Relaxed surfaces of Ni23Se4Ge6 (C222)

Miller indices refer to the conventional cell with roughly a = 5.0 Å, b = 32.0 Å, c = 5.0 Å. A slab's termination, or an adsorbate's site, needn't be the most stable one. Unless it was free, the lattice is the bulk crystal's, which may come from another functional.

A (010) slab with Ge6Ni22Se4 beyond the crystal's formula (Ge12Ni45Se8), relaxed in r2SCAN+rVV10:
65
Lattice="5.0349 0 0 0 5.0349 0 0 0 43.471" pbc="T T F"
Se 3.777 1.259 7.01
Se 1.258 3.776 7.01
Ni 0 0 8.483
Ni 2.517 0 8.481
Ni 0 2.517 8.484
Ni 2.517 2.517 8.482
Ge 1.26 1.258 10.207
Ni 3.774 1.257 10.232
Ni 1.261 3.778 10.232
Ge 3.775 3.777 10.207
Ni 0 2.517 11.946
Ni 0 0 11.951
Ni 2.517 0 11.957
Ni 2.517 2.517 11.951
Ge 1.255 1.262 13.701
Ni 3.783 1.265 13.694
Ni 1.252 3.77 13.694
Ge 3.78 3.773 13.701
Ni 0 0 15.441
Ni 2.517 0 15.418
Ni 2.517 2.517 15.441
Ni 0 2.517 15.462
Ge 1.27 1.248 17.195
Ni 3.752 1.234 17.156
Ni 1.283 3.801 17.156
Ge 3.765 3.787 17.195
Ni 0 2.517 18.824
Ni 0 0 18.919
Ni 2.517 2.517 18.919
Ni 2.517 0 18.969
Se 3.828 1.311 20.407
Se 1.207 3.724 20.407
Ni 2.517 0 21.736
Se 1.207 1.311 23.065
Se 3.828 3.724 23.065
Ni 2.517 0 24.502
Ni 0 0 24.552
Ni 0 2.517 24.647
Ni 2.517 2.517 24.552
Ni 1.283 1.234 26.315
Ge 3.765 1.248 26.276
Ge 1.27 3.787 26.276
Ni 3.752 3.801 26.315
Ni 0 0 28.03
Ni 0 2.517 28.009
Ni 2.517 2.517 28.03
Ni 2.517 0 28.053
Ni 1.252 1.265 29.777
Ge 3.78 1.262 29.77
Ge 1.255 3.773 29.77
Ni 3.783 3.77 29.777
Ni 0 0 31.52
Ni 2.517 0 31.514
Ni 0 2.517 31.526
Ni 2.517 2.517 31.52
Ni 1.261 1.257 33.239
Ni 3.774 3.778 33.239
Ge 3.775 1.258 33.264
Ge 1.26 3.777 33.264
Ni 0 0 34.988
Ni 2.517 0 34.99
Ni 0 2.517 34.987
Ni 2.517 2.517 34.989
Se 1.258 1.259 36.462
Se 3.777 3.776 36.462
